Relaxed structures: amorphous Al55Ga33W12 oxide

A learned potential made each cell by melting and quenching, and DFT then relaxed it at 0 K.

A cell of the glass, with its volume free (Al20Ga12O60W4), relaxed in r2SCAN+rVV10:
96
Lattice="10.4083 0 0 0 10.4083 0 0 0 10.4083" pbc="T T T"
O 7.42 1.136 0.338
O 7.091 4.39 0.309
O 1.773 6.038 0.266
O 6.411 7.018 0.363
Al 9.968 9.404 0.389
O 1.289 9.073 0.656
Ga 5.574 5.388 0.918
O 3.939 7.87 0.858
Al 8.03 7.259 1.06
O 2.15 3.146 1.294
O 4.876 0.657 1.458
O 9.407 6.29 1.489
Al 0.728 6.145 1.63
Al 7.67 1.717 2.029
O 9.39 2.276 2.145
O 9.721 9.514 2.123
O 1.263 0.797 2.206
W 0.838 2.529 2.395
Al 1.332 9.38 2.434
O 0.525 4.606 2.484
O 5.046 6.118 2.528
O 6.483 2.788 2.634
O 1.484 7.426 2.583
Al 3.85 7.565 2.639
O 7.658 7.696 2.76
O 3.259 9.453 2.823
O 7.021 0.191 2.891
W 4.958 10.225 3.052
Ga 9.418 5.284 3.348
Ga 8.318 9.348 3.275
O 7.608 5.101 3.43
O 5.389 8.498 3.497
Ga 6.433 6.56 3.749
Al 6.578 3.754 4.031
O 1.358 2.578 4.077
O 3.205 6.922 4.204
O 1.066 9.208 4.215
O 4.732 0.898 4.441
O 10.109 6.678 4.498
Al 1.438 7.435 4.459
O 9.649 3.928 4.678
O 5.379 4.794 4.736
O 9.603 1.133 5.088
Al 3.82 5.494 5.096
O 8.477 9.195 5.1
Ga 0.891 0.245 5.276
O 7.336 2.861 5.397
O 2.54 4.464 5.387
Ga 8.761 7.404 5.528
O 7.025 6.756 5.582
O 2.456 1.053 5.682
Al 2.138 2.87 5.758
W 9.08 2.838 5.942
Al 4.15 0.773 6.187
O 1.726 7.507 6.283
O 4.385 6.377 6.535
Al 8.882 10.31 6.483
O 4.381 9.393 6.576
O 0.651 2.813 6.771
O 0.176 9.918 6.831
O 5.756 1.023 7.014
O 3.816 2.538 7.042
Al 6.037 6.18 6.997
Ga 3.415 7.863 7.004
O 8.919 4.12 7.276
O 9.325 7.439 7.251
O 8.801 1.448 7.375
Al 0.601 7.033 7.588
O 7.823 9.503 7.707
Ga 5.956 9.656 7.66
Al 5.567 2.662 7.816
O 6.268 4.574 7.799
Al 0.426 3.827 8.226
O 0.784 5.471 8.157
O 6.281 7.562 8.166
O 2.568 0.416 8.547
Al 8.099 7.871 8.518
Ga 0.97 10.074 8.469
Al 3.098 2.027 8.662
O 7.102 2.584 8.722
O 3.673 7.73 8.825
O 1.013 8.231 8.806
O 8.204 6.065 8.986
O 1.943 3.268 9.084
W 7.843 4.32 9.079
Ga 8.625 1.497 9.256
O 4.72 2.047 9.38
O 9.471 3.331 9.5
O 5.597 9.69 9.531
O 10.032 0.334 9.654
Al 5.144 7.956 9.858
O 4.344 4.812 10.189
Ga 2.346 7.798 10.158
O 8.66 8.363 10.192
Al 5.664 0.873 10.311
Ga 2.619 4.415 10.39

A cell of the glass, with its volume free (Al20Ga12O63W5), relaxed in r2SCAN+rVV10:
100
Lattice="10.7581 0 0 0 10.7581 0 0 0 10.7581" pbc="T T T"
O 2.715 0.847 0.203
Ga 6.238 3.039 0.219
O 9.537 7.713 0.153
O 4.283 7.852 0.232
O 1.614 8.254 0.154
Al 0.019 9.018 0.321
W 2.784 6.992 0.541
Al 4.42 0.405 0.79
O 1.941 3.271 0.815
O 0.069 10.677 0.834
O 6.019 4.896 1
O 0.379 5.621 1.038
O 5.682 9.764 0.999
Ga 1.223 1.433 1.088
O 7.914 3.118 1.135
O 5.117 2.035 1.285
O 10.45 2.697 1.633
O 8.187 5.932 1.568
Al 9.917 6.734 1.63
Al 0.777 4.138 1.791
O 10.654 8.426 2.193
O 2.696 6.554 2.263
W 8.777 2.336 2.527
Al 5.17 9.35 2.61
Al 10.754 10.299 2.635
O 4.009 10.696 2.564
Ga 6.741 5.271 2.722
O 1.366 0.695 2.809
O 9.402 0.676 2.819
O 7.153 1.507 3.051
Ga 5.315 2.267 3.229
O 10.01 6.321 3.415
O 4.424 7.999 3.441
O 3.423 2.42 3.536
Al 2.868 0.729 3.64
O 1.072 4.102 3.567
O 8.991 3.621 3.796
O 5.989 3.92 3.759
O 6.452 9.458 3.82
O 6.446 6.389 4.133
Al 3.169 6.886 4.092
Al 10.746 7.872 4.056
O 3.529 5.114 4.285
O 10.707 9.648 4.252
Al 7.095 0.25 4.416
Al 2.58 3.68 4.423
Ga 10.312 4.812 4.422
O 1.606 7.447 4.743
O 5.563 1.133 4.793
Al 5.688 8.049 4.836
Ga 5.253 5.191 5.097
O 2.805 0.377 5.331
O 8.466 0.2 5.392
Al 10.152 10.748 5.504
O 4.429 6.823 5.746
O 9.944 7.462 5.656
O 0.273 1.461 5.764
O 4.577 9.166 5.895
Ga 4.645 0.187 6.071
O 2.584 3.109 6.136
O 6.941 7.982 6.092
O 10.724 4.639 6.2
Al 1.847 1.41 6.436
Al 8.422 7.145 6.463
Ga 0.837 7.945 6.63
O 5.421 4.302 6.759
O 0.087 9.698 6.798
O 8.246 5.424 6.881
Al 4.007 7.972 7.08
O 6.441 10.537 7.097
Ga 4.1 3.124 7.288
O 4.023 1.268 7.409
O 6.895 2.207 7.381
Ga 7.175 4.031 7.623
O 2.37 7.932 7.561
Al 6.76 8.837 7.682
W 10.148 4.801 7.915
O 8.33 8.003 8.028
O 10.616 6.672 8.076
O 1.526 0.854 8.198
O 8.991 3.487 8.242
Al 0.037 10.597 8.281
O 9.199 0.674 8.373
W 7.394 0.774 8.433
O 5.206 8.245 8.377
O 0.776 4.118 8.834
Ga 3.195 0.945 9.125
O 3.569 2.973 9.089
Al 9.612 7.723 9.147
O 10.57 9.241 9.329
O 7.047 9.825 9.298
O 6.591 4.385 9.477
O 8.893 5.671 9.548
O 4.525 10.592 9.785
O 6.863 1.626 9.922
Ga 2.279 3.941 9.917
O 2.882 5.645 10.105
Al 5.497 9.06 10.062
O 6.686 7.309 10.289
W 7.389 5.761 10.575

A cell of the glass, with its volume free (Al21Ga13O63W4), relaxed in r2SCAN+rVV10:
101
Lattice="10.8023 0 0 0 10.8023 0 0 0 10.8023" pbc="T T T"
O 6.883 9.123 0.126
O 3.242 5.795 0.228
Al 4.439 7.148 0.284
O 1.067 10.669 0.525
O 2.512 2.381 0.663
O 2.728 8.152 0.807
O 7.08 4.216 0.869
O 8.962 0.435 1.006
O 5.476 1.826 1.187
O 1.002 4.857 1.337
Al 1.841 6.521 1.268
O 0.137 7.243 1.523
O 0.131 1.799 1.613
Ga 9.125 2.328 1.703
Ga 10.119 5.517 1.794
O 5.079 7.949 1.781
Al 6.693 8.733 1.887
Ga 1.647 3.177 2.013
Al 1.206 0.249 2.349
O 9.15 4.079 2.355
O 6.473 10.392 2.466
Al 3.492 8.354 2.648
O 2.686 9.988 2.606
O 8.151 8.086 2.742
W 5.921 1.284 2.835
O 7.658 2.185 2.754
Ga 7.196 4.078 2.787
O 2.555 6.801 2.934
Ga 10.237 8.234 2.966
O 0.057 9.978 3.147
O 1.737 1.635 3.351
O 4.317 0.94 3.494
O 5.584 3.242 3.496
O 6.818 5.663 3.526
O 2.116 4.09 3.674
O 9.806 6.233 3.655
Al 8.075 6.722 3.936
Al 2.436 5.707 4.304
O 4.128 8.754 4.267
Al 3.372 10.402 4.269
Al 1.943 2.657 4.733
O 6.774 1.019 4.764
Al 4.833 3.846 4.923
O 10.682 8.208 4.892
O 9.382 10.773 4.984
O 3.981 5.455 5.121
Al 0.187 9.938 5.078
O 1.874 10.483 5.237
O 6.78 9.214 5.309
O 3.59 2.693 5.522
Al 10.297 6.588 5.52
O 1.259 5.914 5.618
O 8.464 6.78 5.659
W 7.776 10.679 5.705
O 4.391 10.748 5.767
O 0.771 2.684 5.989
Ga 4.919 8.969 6.054
O 5.857 4.28 6.308
Al 4.062 1.382 6.604
Al 4.97 5.811 6.558
O 5.73 7.344 6.652
O 3.244 8.581 6.929
O 0.21 10 6.992
Ga 7.525 7.565 7.05
O 7.879 0.887 7.223
O 8.422 9.17 7.249
Ga 2.07 10.102 7.184
Al 1.269 5.569 7.39
O 10.372 6.016 7.377
O 2.683 1.053 7.62
O 5.397 1.907 7.562
Ga 1.36 2.374 7.641
O 5.662 9.924 8.018
Ga 5.456 3.667 8.129
Al 6.449 0.684 8.176
O 4.461 5.316 8.158
Al 9.876 9.479 8.208
O 1.768 4.076 8.254
O 2.174 6.5 8.57
O 7.795 6.546 8.623
Al 3.042 8.003 8.561
O 7.075 3.948 8.994
Ga 9.627 6.62 8.995
O 0.551 1.508 9.059
O 2.077 9.398 9.055
O 10.287 8.213 9.292
Ga 3.134 4.808 9.426
O 9.372 10.656 9.501
O 4.257 3.236 9.582
O 4.45 8.184 9.648
Al 5.416 9.732 9.797
O 6.598 0.566 9.88
W 7.327 5.224 10.229
W 10.489 1.071 10.542
O 4.015 10.703 10.545
O 9.518 2.597 10.575
O 5.96 6.291 10.602
Al 7.925 10.528 10.623
O 9.138 5.682 10.652
Al 2.48 9.738 10.729
Ga 4.062 1.82 10.785

A cell of the glass, with its volume free (Al20Ga12O63W5), relaxed in r2SCAN+rVV10:
100
Lattice="10.5672 0 0 0 10.5672 0 0 0 10.5672" pbc="T T T"
Al 6.107 3.864 0.067
O 6.685 5.673 0.12
O 3.274 6.975 0.532
W 0.467 9.465 0.526
O 4.442 4.394 0.556
O 2.221 9.73 0.723
O 10.045 4.54 0.892
Al 7.405 7.021 0.968
Ga 5.013 1.003 1.154
Al 3.434 8.551 1.328
W 2.907 4.838 1.38
O 4.766 9.705 1.386
Al 7.83 1.832 1.458
O 2.184 3.262 1.64
O 6.765 3.27 1.613
O 6.702 0.551 1.82
O 8.822 6.747 1.951
O 10.352 8.991 2.099
O 6.283 7.729 2.168
O 1.43 5.767 2.291
O 4.436 2.258 2.39
Al 10.098 5.618 2.471
Al 6.293 9.517 2.518
O 9.017 1.511 2.76
Al 5.532 3.647 2.891
O 2.927 8.137 3.018
O 3.951 4.883 3.061
Ga 2.756 1.959 3.218
O 8.034 9.437 3.181
O 2.774 0.194 3.25
Al 9.132 8.006 3.253
O 9.381 4.31 3.409
O 6.559 5.062 3.437
Al 1.677 7.016 3.566
Al 9.944 2.689 3.733
Ga 6.394 6.835 3.811
O 10.524 7.012 3.756
O 1.05 2.45 3.958
Al 8.609 0.258 4.067
Al 3.531 9.489 4.098
O 5.357 9.636 4.132
O 6.23 2.815 4.368
Ga 7.783 4.069 4.518
O 8.022 7.295 4.54
O 3.29 2.672 4.93
Ga 4.005 5.686 4.935
O 5.006 7.173 4.907
O 2.255 6.257 5.039
O 8.885 2.509 5.132
O 9.983 10.54 5.096
O 7.368 0.332 5.452
Al 1.647 2.869 5.61
Ga 4.972 2.733 5.668
O 2.795 9.312 5.691
Al 6.153 9.62 5.765
O 0.638 4.162 6.097
O 7.925 4.992 6.068
O 4.76 4.563 6.168
Al 8.346 1.458 6.416
Ga 0.94 5.883 6.358
Ga 8.208 6.888 6.368
Al 0.238 0.121 6.604
O 10.065 7.044 6.607
O 1.404 1.49 6.71
O 7.067 8.473 6.79
O 4.854 10.102 6.919
O 4.804 2.281 7.429
O 7.386 2.454 7.447
O 1.062 9.422 7.528
W 3.118 9.753 7.483
O 9.531 0.902 7.6
Ga 7.781 4.322 7.784
O 2.703 3.649 7.935
Al 4.371 4.119 7.878
O 1.615 6.719 7.905
O 7.555 6.267 8.133
Al 0.151 7.846 8.124
Al 2.018 2.135 8.302
O 9.144 8.728 8.306
O 2.894 0.617 8.615
Ga 6.123 1.667 8.588
O 4.334 5.773 8.595
O 3.373 8.469 8.638
O 9.292 3.738 8.72
O 6.1 4.162 8.819
W 7.388 8.805 8.775
O 6.906 10.53 8.767
Al 6.019 6.137 9.058
O 5.836 7.904 9.148
O 10.138 6.081 9.187
Ga 2.884 6.664 9.25
Ga 9.565 1.756 9.254
O 0.736 2.619 9.449
W 0.076 4.543 9.798
O 0.529 8.128 9.944
O 5.36 2.068 10.221
O 1.896 5.046 10.233
O 8.155 2.038 10.343
O 10.266 0.311 10.368
O 7.893 8.401 10.53

A cell of the glass, with its volume free (Al20Ga12O60W4), relaxed in r2SCAN+rVV10:
96
Lattice="10.5744 0 0 0 10.5744 0 0 0 10.5744" pbc="T T T"
O 1.656 2.552 0.026
O 7.562 1.025 0.191
O 2 10.391 0.617
Al 0.6 9.264 0.82
O 10.031 0.064 0.981
Al 2.765 1.515 1.028
O 5.499 3.285 1.024
W 4.542 7.277 1.133
O 4.479 9.266 1.365
O 7.675 9.414 1.508
O 0.448 4.512 1.569
Al 8.434 0.438 1.814
O 0.786 7.946 1.872
O 4.177 1.18 2.212
O 3.384 6.593 2.215
O 6.029 7.294 2.177
Al 5.629 2.202 2.272
O 1.782 2.011 2.472
O 7.138 1.422 2.719
Al 7.038 8.533 2.929
Ga 0.905 3.569 3.013
Al 4.302 10.134 2.997
Ga 1.587 7.907 3.444
O 9.221 0.537 3.576
O 2.881 9.243 3.601
O 5.491 3.21 3.721
O 5.768 9.498 3.766
Al 2.642 1.91 4.024
O 10.006 3.631 4.107
O 2.455 3.72 4.176
O 8.152 8.295 4.201
Al 7.812 1.321 4.347
O 3.921 0.857 4.614
O 7.292 5.37 4.563
O 0.36 8.8 4.634
Al 10.432 10.507 4.738
O 1.334 0.908 4.777
W 5.873 4.471 4.921
O 4.445 5.576 4.915
O 1.818 6.733 4.937
Ga 2.728 10.148 5.244
Al 2.62 5.166 5.251
O 8.022 2.715 5.443
O 6.758 0.665 5.608
Ga 5.827 9.65 5.655
Ga 8.53 8.548 5.912
W 9.757 3.578 5.951
O 0.907 4.375 6.073
O 4.128 9.19 6.124
O 9.333 10.303 6.172
Ga 0.905 7.883 6.258
O 5.842 3.553 6.527
O 10.281 2.038 6.627
O 1.601 9.706 6.675
O 6.855 8.53 6.774
Al 6.783 1.976 6.878
O 3.194 4.736 6.902
O 9.803 7.763 7.078
O 8.925 4.653 7.155
Ga 1.946 3.519 7.454
O 2.707 1.841 7.639
Ga 3.485 8.395 7.636
Al 9.369 0.554 7.757
Ga 4.77 5.199 7.762
O 6.541 5.754 7.806
O 1.923 7.34 7.785
Al 1.886 0.295 7.964
O 5.667 1.208 7.963
O 4.631 7.082 8.016
O 8.173 1.831 8.092
Al 6.38 7.568 8.288
O 0.605 3.634 8.606
Al 8.087 5.342 8.641
O 0.334 0.575 8.721
O 3.127 9.869 8.697
Ga 4.298 1.964 8.762
Al 9.428 8.191 8.797
O 8.662 9.786 8.865
O 4.488 3.834 9.048
O 8.049 7.148 9.028
O 7.264 4.009 9.623
Al 1.759 7.246 9.556
O 5.883 8.801 9.589
Al 8.014 2.414 9.774
O 9.546 5.281 9.822
O 0.31 8.278 9.843
O 1.71 5.586 10.04
Ga 7.234 9.846 10.186
O 3.962 1.058 10.311
W 0.401 4.336 10.303
Al 5.641 4.309 10.309
Ga 0.262 1.325 10.438
O 3.171 7.958 10.364
Al 3.609 9.81 10.408
O 9.601 2.715 10.497
O 5.164 5.983 10.572

A cell of the glass, with its volume free (Al20Ga12O63W5), relaxed in r2SCAN+rVV10:
100
Lattice="10.6171 0 0 0 10.6171 0 0 0 10.6171" pbc="T T T"
O 9.021 3.683 0.044
Ga 9.147 1.701 0.208
O 4.934 2.197 0.241
O 1.982 7.017 0.335
Al 1.302 8.686 0.568
O 4.855 8.099 0.812
Ga 9.113 8.524 0.795
O 8.428 6.657 0.893
Al 6.266 3.248 1.031
O 1.208 4.611 1.002
O 7.446 1.818 1.111
Al 10.178 4.001 1.323
O 10.459 2.213 1.404
Ga 6.627 0.156 1.536
Al 4.076 1.673 1.731
O 2.568 9.435 1.676
O 0.05 8.784 1.938
O 7.889 9.44 1.852
O 4.762 0.089 2.043
O 6.559 4.784 2.029
O 2.441 2.127 2.054
W 4.182 8.797 2.284
Ga 2.292 3.952 2.37
Al 7.937 5.846 2.37
O 5.161 2.8 2.541
O 9.404 4.865 2.709
Al 0.721 1.877 2.886
O 3.463 4.887 3.342
O 3.388 7.505 3.263
O 6.998 0.51 3.501
Ga 5.355 4.355 3.478
O 5.635 8.788 3.481
O 0.942 3.505 3.586
Ga 7.563 8.947 3.62
Al 0.236 9.383 3.568
O 0.845 0.393 3.696
O 9.476 2.026 3.702
O 7.539 6.987 3.657
W 7.875 1.822 4.343
Ga 10.475 4.826 4.324
Al 2.781 6.248 4.298
O 0.988 6.29 4.314
O 7.1 3.416 4.379
O 9.291 9.36 4.402
O 5.377 5.53 4.864
O 2.915 1.457 4.985
O 1.228 9.029 5.002
Al 6.426 6.994 5.142
Ga 1.51 0.272 5.536
O 7.274 8.741 5.6
O 5.243 0.28 5.938
O 8.097 1.195 6.022
O 5.019 3.038 5.976
O 9.872 4.547 6.016
O 2.75 6.686 6.014
Ga 1.044 7.514 6.067
Al 8.988 8.887 6.117
O 5.109 7.757 6.178
O 7.339 6.015 6.308
W 4.037 1.591 6.421
O 9.772 7.306 6.36
Ga 6.038 4.592 6.471
Al 5.815 9.331 6.475
O 0.378 1.433 6.589
Al 8.969 5.796 6.851
O 2.733 0.002 6.985
O 2.499 2.93 7.139
Al 3.968 6.914 7.296
Al 8.136 2.123 7.467
O 7.28 3.64 7.529
O 4.878 5.378 7.735
O 1.138 8.57 7.657
O 9.227 9.687 7.691
W 0.874 2.68 7.891
O 6.435 9.449 8.076
O 4.356 1.431 8.247
O 9.485 2.857 8.306
Al 2.562 9.452 8.289
O 2.662 6.321 8.492
O 4.004 8.436 8.473
O 8.672 5.723 8.667
O 7.371 1.23 8.758
Al 0.004 9.37 8.878
O 0.953 4.428 8.972
Al 7.904 10.075 8.957
Al 8.22 4.049 9.117
O 1.258 1.696 9.225
Al 5.279 5.175 9.441
Ga 5.628 1.225 9.465
O 6.1 6.72 9.635
Ga 5.578 8.565 9.593
Al 7.858 6.787 9.836
O 7.901 8.516 9.846
O 1.634 9.784 9.753
O 9.347 0.056 10.039
O 6.56 4.085 10.005
W 2.121 5.517 9.952
O 10.426 8.158 10.143
O 3.77 4.829 10.364
O 6.093 10.279 10.378
